Relaxed structures: RbFeS2O8

In RbFeS2O8, one O atom in 24 (4-fold site) was replaced by N, F or Cl. All runs used one cell of 36 atoms, in which the atoms and the lattice relaxed.

RbFeS2O8 (P-3), spin-polarized, not the ground state, relaxed in r2SCAN:
{"group": "P-3", "cell": {"a": 4.877, "c": 8.303}, "sites": [["Fe", "1b", 0, 0, 0.5], ["O", "2d", "1/3", "2/3", 0.8785], ["O", "6g", 0.0716, 0.3597, 0.643], ["Rb", "1a", 0, 0, 0], ["S", "2d", "1/3", "2/3", 0.7037]]}

RbFeS2O8 (P-3), spin-polarized, not the ground state, relaxed in r2SCAN+rVV10:
{"group": "P-3", "cell": {"a": 4.838, "c": 8.112}, "sites": [["Fe", "1b", 0, 0, 0.5], ["O", "2d", "1/3", "2/3", 0.8872], ["O", "6g", 0.0656, 0.3596, 0.6462], ["Rb", "1a", 0, 0, 0], ["S", "2d", "1/3", "2/3", 0.7084]]}

RbFeS2O8 (P-3), spin-polarized, not the ground state, relaxed in HISS:
{"group": "P-3", "cell": {"a": 4.886, "c": 8.449}, "sites": [["Fe", "1b", 0, 0, 0.5], ["O", "2d", "1/3", "2/3", 0.8689], ["O", "6g", 0.0828, 0.3604, 0.6397], ["Rb", "1a", 0, 0, 0], ["S", "2d", "1/3", "2/3", 0.699]]}

N substituting for O (4-fold site) in RbFeS2O8 (P-3), 1 in 24, spin-polarized, not the ground state, relaxed in r2SCAN:
{"group": "R3", "cell": {"a": 8.462, "c": 25.123}, "sites": [["Fe", "9b", 0.0029, 0.6689, 0.4997], ["N", "3a", 0, 0, 0.2944], ["O", "3a", 0, 0, 0.6252], ["O", "3a", 0, 0, 0.9586], ["O", "9b", 0.0005, 0.332, 0.0413], ["O", "9b", 0.0713, 0.8822, 0.8806], ["O", "9b", 0.0718, 0.8826, 0.5474], ["O", "9b", 0.0732, 0.8837, 0.213], ["O", "9b", 0.1889, 0.4053, 0.4521], ["O", "9b", 0.189, 0.4047, 0.1194], ["O", "9b", 0.1896, 0.405, 0.786], ["Rb", "9b", 0.0003, 0.6629, 0.335], ["S", "3a", 0, 0, 0.233], ["S", "3a", 0, 0, 0.5674], ["S", "3a", 0, 0, 0.9008], ["S", "9b", 0.0002, 0.3325, 0.0991]]}

N substituting for O (4-fold site) in RbFeS2O8 (P-3), 1 in 24, spin-polarized, not the ground state, relaxed in PBEsol:
{"group": "R3", "cell": {"a": 8.486, "c": 25.192}, "sites": [["Fe", "9b", 0.0035, 0.6693, 0.4997], ["N", "3a", 0, 0, 0.2943], ["O", "3a", 0, 0, 0.6252], ["O", "3a", 0, 0, 0.9585], ["O", "9b", 0.0002, 0.3313, 0.0413], ["O", "9b", 0.0708, 0.8813, 0.8804], ["O", "9b", 0.0714, 0.8817, 0.5471], ["O", "9b", 0.0732, 0.8831, 0.2128], ["O", "9b", 0.1893, 0.404, 0.1196], ["O", "9b", 0.1893, 0.405, 0.4522], ["O", "9b", 0.1904, 0.4046, 0.7862], ["Rb", "9b", 0.0002, 0.664, 0.3351], ["S", "3a", 0, 0, 0.2328], ["S", "3a", 0, 0, 0.5672], ["S", "3a", 0, 0, 0.9005], ["S", "9b", 0, 0.3322, 0.0993]]}

N substituting for O (4-fold site) in RbFeS2O8 (P-3), 1 in 24, spin-polarized, not the ground state, relaxed in r2SCAN+rVV10:
{"group": "R3", "cell": {"a": 8.397, "c": 24.52}, "sites": [["Fe", "9b", 0.0007, 0.6646, 0.167], ["N", "3a", 0, 0, 0.0358], ["O", "3a", 0, 0, 0.3718], ["O", "3a", 0, 0, 0.7051], ["O", "9b", 0.0016, 0.3341, 0.9617], ["O", "9b", 0.0753, 0.5243, 0.5483], ["O", "9b", 0.0755, 0.525, 0.8819], ["O", "9b", 0.0759, 0.5243, 0.2156], ["O", "9b", 0.1911, 0.1159, 0.4516], ["O", "9b", 0.1912, 0.1156, 0.7848], ["O", "9b", 0.1915, 0.1144, 0.1192], ["Rb", "9b", 0.0043, 0.6706, 0.332], ["S", "3a", 0, 0, 0.0987], ["S", "3a", 0, 0, 0.4309], ["S", "3a", 0, 0, 0.7643], ["S", "9b", 0.0009, 0.334, 0.9025]]}

F substituting for O (4-fold site) in RbFeS2O8 (P-3), 1 in 24, spin-polarized, not the ground state, relaxed in r2SCAN:
{"group": "R3", "cell": {"a": 8.548, "c": 24.528}, "sites": [["F", "3a", 0, 0, 0.037], ["Fe", "9b", 0.0029, 0.6558, 0.1686], ["O", "3a", 0, 0, 0.3724], ["O", "3a", 0, 0, 0.7042], ["O", "9b", 0.0148, 0.3361, 0.9621], ["O", "9b", 0.0685, 0.5201, 0.5463], ["O", "9b", 0.0704, 0.5183, 0.2188], ["O", "9b", 0.0721, 0.5228, 0.8823], ["O", "9b", 0.187, 0.1185, 0.4522], ["O", "9b", 0.1873, 0.1178, 0.7837], ["O", "9b", 0.1885, 0.119, 0.1144], ["Rb", "9b", 0.0165, 0.6801, 0.3318], ["S", "3a", 0, 0, 0.1024], ["S", "3a", 0, 0, 0.4316], ["S", "3a", 0, 0, 0.7636], ["S", "9b", 0.0065, 0.3369, 0.9028]]}

F substituting for O (4-fold site) in RbFeS2O8 (P-3), 1 in 24, spin-polarized, not the ground state, relaxed in PBEsol:
{"group": "R3", "cell": {"a": 8.572, "c": 24.625}, "sites": [["F", "3a", 0, 0, 0.037], ["Fe", "9b", 0.0027, 0.6553, 0.1687], ["O", "3a", 0, 0, 0.3728], ["O", "3a", 0, 0, 0.7046], ["O", "9b", 0.014, 0.3357, 0.9618], ["O", "9b", 0.0664, 0.5199, 0.5459], ["O", "9b", 0.0699, 0.5184, 0.2181], ["O", "9b", 0.0711, 0.5241, 0.8823], ["O", "9b", 0.1874, 0.1203, 0.4526], ["O", "9b", 0.1878, 0.1192, 0.7841], ["O", "9b", 0.1891, 0.1197, 0.1146], ["Rb", "9b", 0.0185, 0.683, 0.3316], ["S", "3a", 0, 0, 0.1027], ["S", "3a", 0, 0, 0.4322], ["S", "3a", 0, 0, 0.7641], ["S", "9b", 0.0066, 0.3374, 0.9024]]}

F substituting for O (4-fold site) in RbFeS2O8 (P-3), 1 in 24, spin-polarized, not the ground state, relaxed in r2SCAN+rVV10:
{"group": "R3", "cell": {"a": 8.466, "c": 23.987}, "sites": [["F", "3a", 0, 0, 0.0342], ["Fe", "9b", 0.0028, 0.6573, 0.1686], ["O", "3a", 0, 0, 0.3693], ["O", "3a", 0, 0, 0.7015], ["O", "9b", 0.0101, 0.3343, 0.965], ["O", "9b", 0.0724, 0.5221, 0.5481], ["O", "9b", 0.0768, 0.5205, 0.2187], ["O", "9b", 0.0772, 0.5263, 0.8837], ["O", "9b", 0.1895, 0.117, 0.4509], ["O", "9b", 0.1896, 0.1167, 0.7827], ["O", "9b", 0.1912, 0.1148, 0.1134], ["Rb", "9b", 0.0132, 0.6771, 0.3321], ["S", "3a", 0, 0, 0.101], ["S", "3a", 0, 0, 0.4298], ["S", "3a", 0, 0, 0.7621], ["S", "9b", 0.0052, 0.3369, 0.9044]]}

Cl substituting for O (4-fold site) in RbFeS2O8 (P-3), 1 in 24, spin-polarized, not the ground state, relaxed in r2SCAN:
{"group": "R3", "cell": {"a": 8.584, "c": 25.282}, "sites": [["Cl", "3a", 0, 0, 0.0245], ["Fe", "9b", 0.0024, 0.6559, 0.169], ["O", "3a", 0, 0, 0.3765], ["O", "3a", 0, 0, 0.708], ["O", "9b", 0.0003, 0.3476, 0.6252], ["O", "9b", 0.067, 0.519, 0.545], ["O", "9b", 0.0698, 0.5171, 0.217], ["O", "9b", 0.0703, 0.5225, 0.8821], ["O", "9b", 0.1859, 0.1202, 0.4539], ["O", "9b", 0.1864, 0.1192, 0.7851], ["O", "9b", 0.188, 0.1158, 0.119], ["Rb", "9b", 0.0347, 0.7004, 0.3306], ["S", "3a", 0, 0, 0.1065], ["S", "3a", 0, 0, 0.4342], ["S", "3a", 0, 0, 0.7658], ["S", "9b", 0.0061, 0.3362, 0.901]]}

Cl substituting for O (4-fold site) in RbFeS2O8 (P-3), 1 in 24, spin-polarized, not the ground state, relaxed in PBEsol:
{"group": "R3", "cell": {"a": 8.61, "c": 25.287}, "sites": [["Cl", "3a", 0, 0, 0.3094], ["Fe", "9b", 0.0145, 0.6786, 0.4976], ["O", "3a", 0, 0, 0.6254], ["O", "3a", 0, 0, 0.9569], ["O", "9b", 0.0014, 0.35, 0.708], ["O", "9b", 0.0649, 0.8787, 0.8791], ["O", "9b", 0.0672, 0.8803, 0.5479], ["O", "9b", 0.0696, 0.8812, 0.2145], ["O", "9b", 0.1844, 0.401, 0.4491], ["O", "9b", 0.1857, 0.399, 0.1223], ["O", "9b", 0.1889, 0.4017, 0.7851], ["Rb", "9b", 0.0002, 0.6315, 0.3356], ["S", "3a", 0, 0, 0.227], ["S", "3a", 0, 0, 0.5672], ["S", "3a", 0, 0, 0.8989], ["S", "9b", 0.0032, 0.3402, 0.7658]]}

Cl substituting for O (4-fold site) in RbFeS2O8 (P-3), 1 in 24, spin-polarized, not the ground state, relaxed in r2SCAN+rVV10:
{"group": "R3", "cell": {"a": 8.516, "c": 24.705}, "sites": [["Cl", "3a", 0, 0, 0.022], ["Fe", "9b", 0.0033, 0.6563, 0.1689], ["O", "3a", 0, 0, 0.3736], ["O", "3a", 0, 0, 0.7052], ["O", "9b", 0.0004, 0.3491, 0.6279], ["O", "9b", 0.0727, 0.5219, 0.5457], ["O", "9b", 0.0728, 0.52, 0.2187], ["O", "9b", 0.0738, 0.5229, 0.8826], ["O", "9b", 0.1882, 0.1173, 0.4527], ["O", "9b", 0.1886, 0.1169, 0.7841], ["O", "9b", 0.19, 0.1152, 0.1183], ["Rb", "9b", 0.0336, 0.6982, 0.331], ["S", "3a", 0, 0, 0.1053], ["S", "3a", 0, 0, 0.4324], ["S", "3a", 0, 0, 0.7643], ["S", "9b", 0.0062, 0.3352, 0.9025]]}
